Relaxed structures: Fd-3m La2Zr2O7(110) on Fm-3m LiI(110)

1 cell of La2Zr2O7(110) on 3 of LiI(110), with [1-10] along [1-1-2]; the film is strained by −4.1% and −4.1% in the plane and +3.6% along its normal. The learned potential PET-MAD placed the film on the substrate, for up to three pairs of terminations. DFT then relaxed up to 6 Å on each side of the interface, with the rest of the substrate held and the rest of the film rigid, and the same atoms of each slab alone.

The interface (27 I, 20 La, 27 Li, 70 O and 20 Zr atoms), relaxed in r2SCAN+rVV10:
164
Lattice="4.2215 5.9701 0 -8.443 5.9701 0 0 0 53.76" pbc="T T F"
I -4.214 2.985 7.291
I 0.007 2.985 7.291
I -4.214 8.955 7.291
Li 0.002 0.009 7.719
Li -4.22 5.979 7.719
Li 0.002 5.98 7.719
Li -2.101 2.995 9.216
Li -6.322 8.965 9.216
Li -2.101 8.965 9.216
I -6.33 5.973 9.5
I -2.108 5.973 9.5
I 2.113 5.973 9.5
I -0.002 2.979 11.544
I -4.223 8.949 11.544
I -0.002 8.949 11.544
Li 0.001 0.003 11.631
Li -4.221 5.973 11.631
Li 0.001 5.973 11.631
Li -2.111 2.985 13.63
Li 2.111 2.985 13.63
I -6.332 5.97 13.63
I -2.111 5.97 13.63
I 2.111 5.97 13.63
Li -2.111 8.955 13.63
Li 0 0 15.74
I -4.221 2.985 15.74
I 0 2.985 15.74
Li -4.221 5.97 15.74
Li 0 5.97 15.74
I -4.221 8.955 15.74
Li -2.111 2.985 17.851
Li 2.111 2.985 17.851
I -6.332 5.97 17.851
I -2.111 5.97 17.851
I 2.111 5.97 17.851
Li -2.111 8.955 17.851
Li -0.007 5.965 19.916
I -4.226 8.953 19.851
I -4.175 2.961 19.984
Li -4.372 6.029 20.022
Li -4.164 11.867 20.014
I 0.029 3.008 20.064
Li -2.031 9.011 21.91
I -2.153 5.943 21.964
I -6.426 5.86 22.11
Li 1.7 2.664 22.31
Li -2.118 3.086 22.317
I 2.221 6.132 22.286
Li -0.098 6.318 23.667
I -4.229 8.607 23.706
I -0.112 9.018 24.388
I -0.143 3.752 24.673
Li 2.557 4.68 24.751
Li -3.523 5.8 25.005
O -6.757 7.397 26.287
O -5.054 10.329 26.34
La -6.702 4.997 26.419
Zr -4.936 8.248 26.636
O -4.347 6.167 26.659
O -2.95 8.644 27.074
O -4.891 3.806 27.922
La 0.361 2.194 28.117
O -1.844 6.143 28.281
O -7.667 5.747 28.371
O -1.912 1.61 28.473
O 0.542 4.369 28.499
La 2.615 5.189 28.481
Zr -3.636 5.269 28.467
Zr -1.632 8.125 28.541
O -5.515 8.593 28.51
O -4.627 6.156 29.937
O -2.821 4.24 30.064
O -0.419 7.628 30.146
O -2.783 8.751 30.054
Zr -2.627 2.172 30.338
La -0.491 5.117 30.385
La -6.973 5.298 30.506
Zr -4.78 8.192 30.451
O -0.704 2.65 30.794
O 1.765 6.16 30.805
O -4.946 10.181 30.756
O -6.654 7.66 30.874
Zr 0.511 2.194 32.405
O -3.313 2.65 32.406
O 0.834 4.203 32.409
O -5.868 4.468 32.407
La -3.71 5.176 32.406
Zr 2.622 5.177 32.404
O -1.553 5.891 32.406
O -8.257 6.157 32.404
O -4.106 7.702 32.405
La -1.6 8.163 32.405
O -0.689 2.681 34.056
O 1.757 6.151 34.05
O -6.728 7.676 34.052
O -4.954 10.177 34.053
Zr -2.652 2.192 34.38
La -6.878 5.179 34.379
La -0.544 5.179 34.38
Zr -4.766 8.163 34.378
O -2.842 4.207 34.708
O -4.576 6.15 34.708
O -0.394 7.681 34.71
O -2.801 8.65 34.707
O -1.995 1.732 36.354
La 0.511 2.193 36.354
O -5.498 4.202 36.357
O 0.464 4.468 36.355
Zr -3.71 5.177 36.353
La 2.623 5.176 36.355
O -7.885 5.891 36.355
O -1.925 6.157 36.353
Zr -1.6 8.164 36.354
O -5.423 8.62 36.355
O -2.843 4.207 38.001
O -4.575 6.151 37.999
O -0.396 7.676 38
O -2.8 8.651 38.004
Zr -2.655 2.193 38.327
La -6.876 5.179 38.329
La -0.545 5.179 38.328
Zr -4.763 8.163 38.329
O -0.691 2.68 38.655
O 1.756 6.15 38.657
O -6.727 7.681 38.658
O -4.953 10.177 38.657
Zr 0.511 2.194 40.302
O -3.313 2.65 40.303
O 0.834 4.203 40.306
O -5.868 4.468 40.304
La -3.71 5.176 40.303
Zr 2.622 5.177 40.301
O -1.553 5.891 40.303
O -8.257 6.157 40.302
O -4.106 7.702 40.302
La -1.6 8.163 40.303
O -0.707 2.655 41.901
O 1.782 6.173 41.9
O -6.704 7.673 41.912
O -4.946 10.155 41.905
La -7.007 5.268 42.166
Zr -4.78 8.175 42.244
La -0.49 5.142 42.33
Zr -2.64 2.181 42.375
O -2.818 4.246 42.571
O -0.422 7.635 42.575
O -4.651 6.125 42.693
O -2.805 8.736 42.697
O -1.859 1.633 44.226
O 0.563 4.395 44.215
Zr -3.666 5.253 44.208
Zr -1.655 8.1 44.213
O -5.469 8.669 44.176
La 0.448 2.182 44.338
O -7.638 5.711 44.312
La 2.606 5.248 44.358
O -1.856 6.108 44.383
O -4.763 3.686 44.822
O -4.539 6.237 45.767
O -2.872 8.597 45.77
Zr -4.941 8.291 46.026
La -6.712 5.072 46.225
O -6.819 7.55 46.395
O -4.876 10.305 46.406

The strained slab of Fd-3m La2Zr2O7(110) alone (20 La, 70 O and 20 Zr atoms), relaxed in r2SCAN+rVV10:
110
Lattice="4.2215 5.9701 0 -8.443 5.9701 0 0 0 33.6" pbc="T T F"
O -6.779 7.553 6.743
O -4.833 10.307 6.744
La -6.682 5.075 6.926
Zr -4.905 8.294 7.112
O -4.508 6.233 7.372
O -2.83 8.605 7.37
O -4.734 3.694 8.318
La 0.486 2.194 8.795
La 2.642 5.244 8.793
O -7.624 5.738 8.842
O -1.829 6.117 8.753
O -1.83 1.641 8.926
O 0.59 4.407 8.918
Zr -3.628 5.252 8.932
Zr -1.613 8.103 8.93
O -5.434 8.668 8.963
O -4.624 6.127 10.443
O -2.769 8.751 10.441
O -2.784 4.256 10.577
O -0.393 7.636 10.573
Zr -2.607 2.189 10.778
La -0.457 5.147 10.825
Zr -4.743 8.179 10.905
La -6.959 5.269 10.98
O -0.67 2.666 11.243
O 1.812 6.174 11.243
O -6.667 7.682 11.236
O -4.915 10.16 11.236
Zr 0.546 2.2 12.849
O -3.277 2.655 12.85
La -3.674 5.182 12.85
Zr 2.658 5.183 12.848
O -1.517 5.897 12.85
O -8.221 6.163 12.848
O -4.07 7.708 12.849
La -1.564 8.169 12.849
O 0.869 4.208 12.852
O -5.832 4.474 12.85
O -0.654 2.687 14.499
O 1.793 6.157 14.494
O -6.693 7.682 14.495
O -4.918 10.183 14.496
Zr -2.616 2.198 14.824
La -6.842 5.185 14.823
La -0.508 5.185 14.824
Zr -4.73 8.169 14.822
O -2.807 4.213 15.152
O -4.54 6.156 15.152
O -0.359 7.687 15.154
O -2.766 8.656 15.15
O -1.959 1.738 16.797
La 0.547 2.199 16.798
O -5.463 4.208 16.801
O 0.5 4.474 16.799
Zr -3.675 5.183 16.797
La 2.658 5.182 16.798
O -7.849 5.897 16.799
O -1.889 6.163 16.797
Zr -1.565 8.17 16.797
O -5.388 8.626 16.799
O -2.808 4.213 18.445
O -4.54 6.157 18.442
O -0.36 7.682 18.444
O -2.765 8.657 18.448
Zr -2.619 2.199 18.77
La -6.84 5.185 18.773
La -0.51 5.185 18.772
Zr -4.727 8.168 18.772
O -0.655 2.686 19.099
O 1.792 6.156 19.1
O -6.691 7.687 19.102
O -4.918 10.183 19.101
Zr 0.546 2.2 20.746
O -3.277 2.655 20.747
O 0.869 4.208 20.75
O -5.832 4.474 20.747
La -3.674 5.182 20.747
Zr 2.658 5.183 20.745
O -1.517 5.897 20.747
O -8.221 6.163 20.745
O -4.07 7.708 20.746
La -1.564 8.169 20.746
O -0.671 2.661 22.345
O 1.818 6.179 22.343
O -4.911 10.161 22.349
O -6.668 7.678 22.356
La -6.972 5.274 22.61
Zr -4.744 8.181 22.688
Zr -2.605 2.187 22.819
La -0.455 5.148 22.774
O -2.782 4.251 23.015
O -0.387 7.641 23.019
O -4.615 6.131 23.136
O -2.769 8.742 23.14
O -5.434 8.674 24.62
O -1.823 1.639 24.67
O 0.599 4.4 24.658
Zr -3.631 5.258 24.651
Zr -1.619 8.105 24.656
La 0.484 2.188 24.782
La 2.641 5.254 24.802
O -7.602 5.717 24.755
O -1.821 6.114 24.827
O -4.727 3.692 25.265
O -4.504 6.242 26.21
O -2.837 8.603 26.214
Zr -4.905 8.297 26.47
La -6.676 5.077 26.669
O -6.783 7.556 26.838
O -4.84 10.311 26.85
